Relaxed structures: Cmcm CaSO4(010) on I-42m Zr3GeO8(001)

1 cell of CaSO4(010) on 2 of Zr3GeO8(001), with [100] along [110]; the film is strained by +2.0% and +1.6% in the plane and −0.7% along its normal. The learned potential PET-MAD placed the film on the substrate, for up to three pairs of terminations. DFT then relaxed up to 6 Å on each side of the interface, with the rest of the substrate held and the rest of the film rigid, and the same atoms of each slab alone.

The interface (12 Ca, 8 Ge, 112 O, 12 S and 24 Zr atoms), relaxed in r2SCAN+rVV10:
168
Lattice="5.0088 5.0088 0 -5.0088 5.0088 0 0 0 53.76" pbc="T T F"
O 1.334 1.342 7.138
O -1.346 3.671 7.137
O 3.663 3.671 7.137
O 1.334 6.351 7.138
Ge 2.499 2.505 7.843
Ge 2.499 7.514 7.843
Zr -0.006 5.011 8.073
Zr 5.003 5.011 8.073
O 1.418 3.585 8.806
O -1.429 6.434 8.804
O 3.58 6.434 8.804
O 1.418 8.594 8.806
O 0.961 0.966 9.74
O -0.971 4.044 9.739
O 4.038 4.044 9.739
O 0.961 5.975 9.74
Zr -0.002 2.507 10.629
Zr -2.508 5.012 10.63
Zr 2.501 5.012 10.63
Zr -0.002 7.516 10.629
O -1.531 1.532 11.56
O -3.479 3.48 11.558
O 1.53 3.48 11.558
O -1.531 6.541 11.56
O 1.069 1.069 12.322
O -1.069 3.94 12.322
O 3.94 3.94 12.322
O 1.069 6.078 12.322
Ge 0 0 13.259
Zr -2.504 2.504 13.259
Zr 2.504 2.504 13.259
Ge 0 5.009 13.259
O -1.069 1.069 14.196
O -3.94 3.94 14.196
O 1.069 3.94 14.196
O -1.069 6.078 14.196
O 1.519 1.519 14.921
O -1.519 3.49 14.921
O 3.49 3.49 14.921
O 1.519 6.528 14.921
Zr 0 2.504 15.872
Zr -2.504 5.009 15.872
Zr 2.504 5.009 15.872
Zr 0 7.513 15.872
O -0.985 0.985 16.824
O -4.023 4.023 16.824
O 0.985 4.023 16.824
O -0.985 5.994 16.824
O 1.435 1.435 17.549
O -1.435 3.573 17.549
O 3.573 3.573 17.549
O 1.435 6.444 17.549
Zr 0 0 18.486
Ge -2.504 2.504 18.486
Ge 2.504 2.504 18.486
Zr 0 5.009 18.486
O -1.435 1.435 19.423
O -3.573 3.573 19.423
O 1.435 3.573 19.423
O -1.435 6.444 19.423
O 0.986 0.986 20.148
O -0.986 4.023 20.148
O 4.023 4.023 20.148
O 0.986 5.994 20.148
Zr 0 2.504 21.1
Zr -2.504 5.009 21.1
Zr 2.504 5.009 21.1
Zr 0 7.513 21.1
O -3.48 3.483 22.036
O 3.483 6.533 22.036
O 1.521 3.499 22.05
O -1.518 6.516 22.051
O 1.055 1.102 22.777
O -1.075 3.927 22.814
O 1.078 6.088 22.814
O -1.052 8.913 22.777
Zr -2.503 2.504 23.747
Ge -5.007 5.008 23.681
Ge 0.002 5.008 23.715
Zr -2.503 7.513 23.715
O 1.072 3.932 24.629
O -3.862 4.004 24.577
O 3.865 6.013 24.575
O -1.068 6.083 24.63
O 1.51 1.551 25.43
O -1.505 8.468 25.427
O -1.503 3.456 25.508
O 1.51 6.563 25.506
Zr -2.651 4.924 26.306
Zr 2.661 5.096 26.307
Zr 0.164 2.695 26.398
Zr -0.155 7.33 26.396
O -0.923 1.147 27.239
O 0.934 8.872 27.241
O 1.115 4.217 27.27
O -1.118 5.819 27.276
O 1.555 1.727 28.312
O -1.556 8.329 28.299
S 2.507 2.527 29.148
Ca 0.003 0.019 29.192
O -3.254 3.487 29.68
O 3.288 6.617 29.667
O 1.733 3.43 30.024
O -1.72 6.641 30.026
S -2.49 2.539 30.49
Ca 0.006 5.034 30.505
O 0.836 0.9 31.436
O -1.562 3.309 31.383
O 1.589 6.765 31.369
O -0.82 9.177 31.435
S 0.009 0.03 32.305
Ca 2.513 2.533 32.276
O 0.885 4.237 32.587
O -0.862 5.842 32.587
O -4.144 4.219 33.193
O 4.161 5.855 33.196
Ca -2.495 2.533 33.506
S 0.011 5.039 33.482
O -0.79 4.151 34.35
O 0.811 5.925 34.351
O 3.314 3.423 34.502
O -3.292 6.657 34.504
Ca 0.011 0.031 35.352
S 2.516 2.536 35.373
O -1.613 1.74 35.668
O 1.634 8.336 35.668
O 1.634 3.33 36.253
O -1.612 6.75 36.254
S -2.494 2.534 36.55
Ca 0.009 5.039 36.569
O -1.693 3.421 37.421
O 1.714 6.656 37.42
O 0.81 0.918 37.572
O -0.787 9.161 37.574
S 0.012 0.032 38.443
Ca 2.515 2.536 38.422
O 0.892 4.244 38.738
O -0.871 5.832 38.737
O -4.116 4.246 39.324
O 4.138 5.835 39.323
Ca -2.496 2.535 39.639
S 0.011 5.039 39.62
O -0.79 4.151 40.489
O 0.811 5.925 40.491
O 3.314 3.423 40.641
O -3.292 6.657 40.644
S 2.516 2.536 41.504
Ca 0.011 0.033 41.554
O -1.662 1.687 41.809
O -3.328 3.38 41.809
O 1.643 3.34 42.394
O -1.619 6.742 42.394
S -2.495 2.533 42.694
Ca 0.01 5.039 42.76
O -1.647 3.372 43.569
O 1.666 6.703 43.568
O 0.862 0.87 43.838
O 4.167 4.201 43.84
Ca 2.514 2.536 44.456
S 0.011 0.031 44.743
O 0.862 4.191 44.902
O -0.845 5.884 44.903
O -0.837 0.892 45.581
O -4.148 4.18 45.58
Ca -2.496 2.536 45.744
S 0.01 5.038 45.811
O -0.857 4.164 46.608
O 0.879 5.914 46.604

The strained slab of Cmcm CaSO4(010) alone (12 Ca, 48 O and 12 S atoms), relaxed in r2SCAN+rVV10:
72
Lattice="5.0088 5.0088 0 -5.0088 5.0088 0 0 0 32" pbc="T T F"
O 1.648 1.664 6.893
O 3.388 3.41 6.888
S 2.519 2.538 7.686
Ca 0.016 0.033 7.753
O -1.64 1.675 7.916
O -3.332 3.4 7.915
O 1.668 3.388 8.594
O -1.636 6.7 8.594
S -2.487 2.537 8.753
Ca 0.015 5.043 9.041
O -1.635 3.374 9.659
O 1.667 6.709 9.657
O 0.868 0.873 9.929
O 4.181 4.202 9.926
Ca 2.521 2.54 10.738
S 0.019 0.033 10.802
O 0.889 4.239 11.103
O -0.855 5.847 11.103
O -0.817 0.878 11.685
O -4.158 4.196 11.687
Ca -2.487 2.539 11.942
S 0.017 5.043 11.993
O -0.784 4.156 12.854
O 0.817 5.93 12.855
O 3.321 3.427 13.005
O -3.286 6.661 13.008
Ca 0.017 0.036 13.856
S 2.522 2.541 13.877
O -1.607 1.744 14.172
O 1.64 8.341 14.171
O 1.64 3.335 14.757
O -1.605 6.755 14.757
S -2.487 2.538 15.054
Ca 0.015 5.044 15.073
O -1.687 3.425 15.925
O 1.72 6.66 15.923
O 0.816 0.923 16.075
O -0.781 9.165 16.077
S 0.018 0.036 16.947
Ca 2.521 2.54 16.926
O 0.898 4.249 17.241
O -0.864 5.837 17.241
O -4.11 4.251 17.827
O 4.145 5.839 17.826
Ca -2.489 2.539 18.143
S 0.017 5.043 18.124
O -0.784 4.156 18.993
O 0.817 5.93 18.994
O 3.321 3.427 19.145
O -3.286 6.661 19.147
S 2.522 2.54 20.008
Ca 0.017 0.037 20.057
O -1.656 1.691 20.313
O -3.322 3.384 20.313
O 1.65 3.345 20.898
O -1.613 6.746 20.898
S -2.489 2.538 21.197
Ca 0.016 5.043 21.263
O -1.64 3.376 22.072
O 1.672 6.707 22.072
O 0.868 0.874 22.341
O 4.173 4.205 22.344
Ca 2.521 2.54 22.96
S 0.017 0.035 23.247
O 0.868 4.195 23.406
O -0.839 5.888 23.407
O -0.831 0.896 24.084
O -4.142 4.184 24.083
Ca -2.489 2.54 24.248
S 0.016 5.043 24.315
O -0.85 4.168 25.112
O 0.885 5.918 25.108

The interface (12 Ca, 8 Ge, 112 O, 12 S and 24 Zr atoms), relaxed in r2SCAN+rVV10:
168
Lattice="5.0088 5.0088 0 -5.0088 5.0088 0 0 0 53.76" pbc="T T F"
O 1.163 1.177 7.061
O -1.17 3.853 7.062
O 3.839 3.853 7.062
O 1.163 6.186 7.061
Zr -0.005 2.514 8.02
Zr -2.511 5.018 8.019
Zr 2.498 5.018 8.019
Zr -0.005 7.523 8.02
O -1.504 1.508 8.911
O -3.507 3.511 8.91
O 1.502 3.511 8.91
O -1.504 6.517 8.911
O 1.074 1.077 9.737
O -1.073 3.934 9.737
O 1.074 6.085 9.737
O -1.073 8.943 9.737
Ge 0 0 10.648
Zr -2.505 2.506 10.624
Zr 2.503 2.506 10.624
Ge 0 5.009 10.648
O -1.078 1.078 11.56
O -3.929 3.932 11.56
O 1.079 3.932 11.56
O -1.078 6.087 11.56
O 1.519 1.519 12.303
O -1.519 3.49 12.303
O 3.49 3.49 12.303
O 1.519 6.528 12.303
Zr 0 2.504 13.255
Zr -2.504 5.009 13.255
Zr 2.504 5.009 13.255
Zr 0 7.513 13.255
O -0.985 0.985 14.207
O -4.023 4.023 14.207
O 0.985 4.023 14.207
O -0.985 5.994 14.207
O 1.435 1.435 14.932
O -1.435 3.573 14.932
O 3.573 3.573 14.932
O 1.435 6.444 14.932
Zr 0 0 15.869
Ge -2.504 2.504 15.869
Ge 2.504 2.504 15.869
Zr 0 5.009 15.869
O -1.435 1.435 16.805
O -3.573 3.573 16.805
O 1.435 3.573 16.805
O -1.435 6.444 16.805
O 0.986 0.986 17.53
O -0.986 4.023 17.53
O 4.023 4.023 17.53
O 0.986 5.994 17.53
Zr 0 2.504 18.482
Zr -2.504 5.009 18.482
Zr 2.504 5.009 18.482
Zr 0 7.513 18.482
O -1.519 1.519 19.434
O -3.49 3.49 19.434
O 1.519 3.49 19.434
O -1.519 6.528 19.434
O 1.069 1.069 20.159
O -1.069 3.94 20.159
O 3.94 3.94 20.159
O 1.069 6.078 20.159
Ge 0 0 21.096
Zr -2.504 2.504 21.096
Zr 2.504 2.504 21.096
Ge 0 5.009 21.096
O -1.068 1.067 22.022
O -3.936 3.935 22.007
O 1.07 3.939 22.018
O -1.066 6.075 22.031
O 1.528 1.529 22.783
O -1.521 3.483 22.782
O 3.48 3.481 22.783
O 1.526 6.531 22.781
Zr 0.007 2.513 23.712
Zr -2.487 5.018 23.718
Zr 2.501 5.005 23.712
Zr -0.005 7.501 23.718
O -0.994 0.998 24.635
O -4.045 4.05 24.594
O 0.962 4.051 24.625
O -0.989 6.002 24.663
O -1.427 3.628 25.468
O -3.594 6.402 25.475
O 1.384 6.441 25.468
O -1.388 8.607 25.475
Zr 0 0.005 26.276
Ge -2.558 2.562 26.328
Zr 0.026 4.987 26.375
Ge -2.462 7.476 26.39
O -3.678 3.683 27.137
O -1.462 1.465 27.211
O 1.445 3.57 27.155
O -1.396 6.409 27.266
O -0.736 4.048 28.485
O 0.96 5.75 28.485
O -0.244 0.269 29.247
Ca -2.012 2.014 29.358
S 0.179 4.831 29.35
O 1.391 8.611 29.908
O 1.069 3.946 30.14
O -0.606 5.615 30.33
S -4.577 4.583 30.376
Ca -2.252 7.269 30.544
O -3.9 5.603 31.246
O -0.604 8.939 31.244
O -1.24 2.94 31.534
O 2.065 6.258 31.541
S -2.146 2.152 32.4
Ca 0.288 4.727 32.384
O 1.92 3.034 32.667
O -1.349 6.438 32.672
O -3.018 3.038 33.206
O -1.351 1.353 33.362
Ca -4.703 4.712 33.527
S -2.217 7.238 33.562
O -3.018 6.349 34.431
O -1.417 8.124 34.432
O -0.511 3.846 34.585
O 1.087 5.621 34.583
Ca -2.217 2.23 35.433
S 0.288 4.734 35.454
O -3.841 3.938 35.749
O 4.415 5.526 35.748
O 1.169 3.94 36.334
O -0.594 5.529 36.334
S -4.721 4.732 36.631
Ca -2.219 7.237 36.65
O -3.921 5.619 37.502
O -0.514 8.854 37.5
O -1.418 3.117 37.652
O 1.994 6.35 37.654
S -2.216 2.23 38.523
Ca 0.287 4.734 38.503
O 1.911 3.021 38.818
O -1.336 6.443 38.818
O -1.335 1.436 39.404
O 1.911 8.033 39.403
Ca -4.723 4.733 39.72
S -2.217 7.237 39.701
O -3.018 6.349 40.57
O -1.417 8.124 40.571
O -0.511 3.846 40.724
O 1.087 5.621 40.722
Ca -2.217 2.231 41.634
S 0.288 4.734 41.585
O -0.547 0.569 41.89
O 1.119 8.894 41.89
O 1.162 3.931 42.475
O -0.584 5.538 42.475
S -4.723 4.731 42.774
Ca -2.218 7.237 42.84
O -3.874 5.57 43.649
O -0.562 8.901 43.649
O -1.366 3.068 43.918
O 1.939 6.399 43.921
Ca 0.287 4.734 44.537
S -2.217 2.229 44.824
O 1.936 3.073 44.984
O -1.366 6.389 44.983
O -1.367 1.369 45.66
O -3.065 3.09 45.661
Ca -4.723 4.734 45.825
S -2.218 7.237 45.892
O -3.084 6.362 46.689
O -1.349 8.112 46.685
